Relaxed structures: Ama2 Sr2GeSe4(100) on Fm-3m MnS(100)

2 cells of Sr2GeSe4(100) on 3 of MnS(100), with [001] along [01-1]; the film is strained by +3.6% and −2.4% in the plane and +0.4% along its normal. The learned potential PET-MAD placed the film on the substrate, for up to three pairs of terminations. DFT then relaxed up to 6 Å on each side of the interface, with the rest of the substrate held and the rest of the film rigid, and the same atoms of each slab alone.

The interface (8 Ge, 42 Mn, 42 S, 32 Se and 16 Sr atoms), relaxed in r2SCAN+rVV10:
140
Lattice="0 7.261 0 -10.9381 0 0 0 0 51.2" pbc="T T F"
S -9.116 1.75 6.641
S -5.47 1.75 6.641
S -1.824 1.75 6.641
S -9.116 5.382 6.641
S -5.47 5.382 6.641
S -1.824 5.382 6.641
Mn -7.295 3.568 6.829
Mn -3.648 3.568 6.829
Mn -0.003 3.568 6.829
Mn -7.294 7.199 6.827
Mn -3.648 7.199 6.827
Mn -0.002 7.199 6.827
Mn -9.116 1.754 9.261
Mn -5.47 1.754 9.261
Mn -1.824 1.754 9.261
S -7.293 3.567 9.345
S -3.647 3.567 9.345
S 0 3.567 9.345
Mn -9.116 5.384 9.26
Mn -5.47 5.384 9.26
Mn -1.824 5.384 9.26
S -7.292 7.198 9.343
S -3.646 7.198 9.343
S 0 7.198 9.343
S -9.115 1.753 11.917
S -5.469 1.753 11.917
S -1.823 1.753 11.917
Mn -7.292 3.568 11.917
Mn -3.646 3.568 11.917
Mn 0 3.568 11.917
S -9.115 5.383 11.917
S -5.469 5.383 11.917
S -1.823 5.383 11.917
Mn -7.292 7.199 11.917
Mn -3.646 7.199 11.917
Mn 0 7.199 11.917
Mn -9.115 1.768 14.49
Mn -5.469 1.768 14.49
Mn -1.823 1.768 14.49
S -7.292 3.584 14.49
S -3.646 3.584 14.49
S 0 3.584 14.49
Mn -9.115 5.399 14.49
Mn -5.469 5.399 14.49
Mn -1.823 5.399 14.49
S -7.292 7.214 14.49
S -3.646 7.214 14.49
S 0 7.214 14.49
S -9.115 1.784 17.062
S -5.469 1.784 17.062
S -1.823 1.784 17.062
Mn -7.292 3.599 17.062
Mn -3.646 3.599 17.062
Mn 0 3.599 17.062
S -9.115 5.415 17.062
S -5.469 5.415 17.062
S -1.823 5.415 17.062
Mn -7.292 7.23 17.062
Mn -3.646 7.23 17.062
Mn 0 7.23 17.062
S -3.659 3.586 19.56
S -0.008 3.58 19.622
S -10.935 7.204 19.616
S -7.274 7.24 19.638
Mn -1.804 1.717 19.691
Mn -9.112 1.78 19.693
Mn -5.47 1.761 19.726
S -7.271 3.592 19.682
Mn -9.117 5.379 19.707
Mn -5.452 5.427 19.69
Mn -1.846 5.425 19.708
S -3.658 7.236 19.713
Mn -3.527 3.549 21.923
Mn -7.307 0.04 22.108
Mn -10.91 3.623 22.128
Mn -0.017 7.243 22.118
S -9.125 1.753 22.247
S -1.771 1.784 22.285
Mn -7.425 3.644 22.253
S -1.835 5.333 22.255
S -9.155 5.475 22.254
S -5.5 5.488 22.281
Mn -3.574 0.021 22.546
S -5.412 1.915 22.474
Sr -5.115 4.199 24.856
Se -8.106 3.355 25.157
Se -2.979 6.615 25.207
Se -0.739 2.028 26.584
Se -9.813 6.523 26.83
Ge -2.767 0.933 26.989
Ge -8.178 4.842 27.016
Se -6.067 5.937 27.01
Se -4.48 2.548 27.245
Sr -7.396 1.281 27.281
Sr -1.435 4.827 27.322
Se -8.398 3.562 29.022
Se -2.689 7.009 29.037
Sr -10.708 1.022 29.455
Sr -5.172 4.573 29.56
Se -2.08 3.433 30.177
Se -7.549 7.063 30.177
Ge -7.57 1.119 32.134
Sr -3.078 1.268 32.137
Se -9.702 2.19 32.133
Se -5.925 2.819 32.133
Ge -2.101 4.75 32.134
Sr -8.547 4.898 32.137
Se -4.233 5.821 32.133
Se -0.456 6.449 32.133
Se -2.078 3.436 34.095
Se -7.547 7.066 34.095
Sr -10.628 0.895 34.719
Sr -5.159 4.525 34.719
Se -8.245 3.436 35.349
Se -2.776 7.066 35.349
Ge -2.733 1.132 37.303
Sr -7.224 1.278 37.304
Se -0.602 2.206 37.303
Se -4.374 2.826 37.301
Ge -8.202 4.762 37.303
Sr -1.755 4.909 37.304
Se -6.071 5.837 37.303
Se -9.843 6.457 37.301
Se -8.247 3.438 39.257
Se -2.778 7.068 39.257
Sr -10.643 0.882 39.873
Sr -5.076 4.647 39.962
Se -2.121 3.43 40.405
Se -7.423 7.192 40.415
Sr -3.442 1.211 42.069
Sr -8.356 4.969 42.221
Se -9.718 2.363 42.33
Ge -7.618 1.228 42.402
Se -0.387 6.184 42.376
Ge -2.112 4.543 42.49
Se -5.992 2.901 42.556
Se -4.134 5.673 42.803
Se -1.98 2.942 44.23
Se -7.773 7.131 44.329
Sr -10.703 0.834 44.548

The strained slab of Ama2 Sr2GeSe4(100) alone (8 Ge, 32 Se and 16 Sr atoms), relaxed in r2SCAN+rVV10:
56
Lattice="0 7.261 0 -10.9381 0 0 0 0 33.6" pbc="T T F"
Sr -5.093 4.459 6.947
Se -8.006 3.5 7.191
Se -2.869 6.567 7.284
Se -0.69 2.033 8.71
Ge -2.716 0.907 9.03
Se -9.788 6.523 8.964
Se -4.442 2.564 9.145
Ge -8.142 4.857 9.123
Se -6.039 5.995 9.18
Sr -7.417 1.336 9.284
Sr -1.422 4.831 9.437
Se -8.338 3.549 11.109
Se -2.716 7.049 11.118
Sr -10.692 1.001 11.554
Sr -5.133 4.513 11.642
Se -2.072 3.429 12.261
Se -7.541 7.06 12.261
Ge -7.563 1.116 14.218
Sr -3.071 1.264 14.221
Se -9.695 2.187 14.218
Se -5.918 2.816 14.217
Ge -2.094 4.746 14.218
Sr -8.54 4.895 14.221
Se -4.226 5.818 14.218
Se -0.449 6.446 14.217
Se -2.071 3.433 16.179
Se -7.54 7.063 16.179
Sr -10.621 0.891 16.803
Sr -5.152 4.522 16.803
Se -8.238 3.432 17.433
Se -2.769 7.063 17.433
Ge -2.725 1.128 19.387
Sr -7.217 1.275 19.388
Se -0.595 2.203 19.387
Se -4.367 2.823 19.385
Ge -8.194 4.759 19.387
Sr -1.748 4.906 19.388
Se -6.064 5.833 19.387
Se -9.836 6.454 19.385
Se -8.24 3.434 21.341
Se -2.771 7.065 21.341
Sr -10.636 0.878 21.957
Sr -5.069 4.644 22.046
Se -2.114 3.426 22.489
Se -7.415 7.189 22.499
Sr -3.435 1.208 24.153
Sr -8.349 4.965 24.306
Se -9.711 2.36 24.414
Ge -7.611 1.225 24.486
Se -0.38 6.181 24.46
Se -5.985 2.897 24.64
Ge -2.105 4.54 24.574
Se -4.127 5.67 24.887
Se -1.973 2.938 26.314
Se -7.766 7.128 26.413
Sr -10.696 0.831 26.632
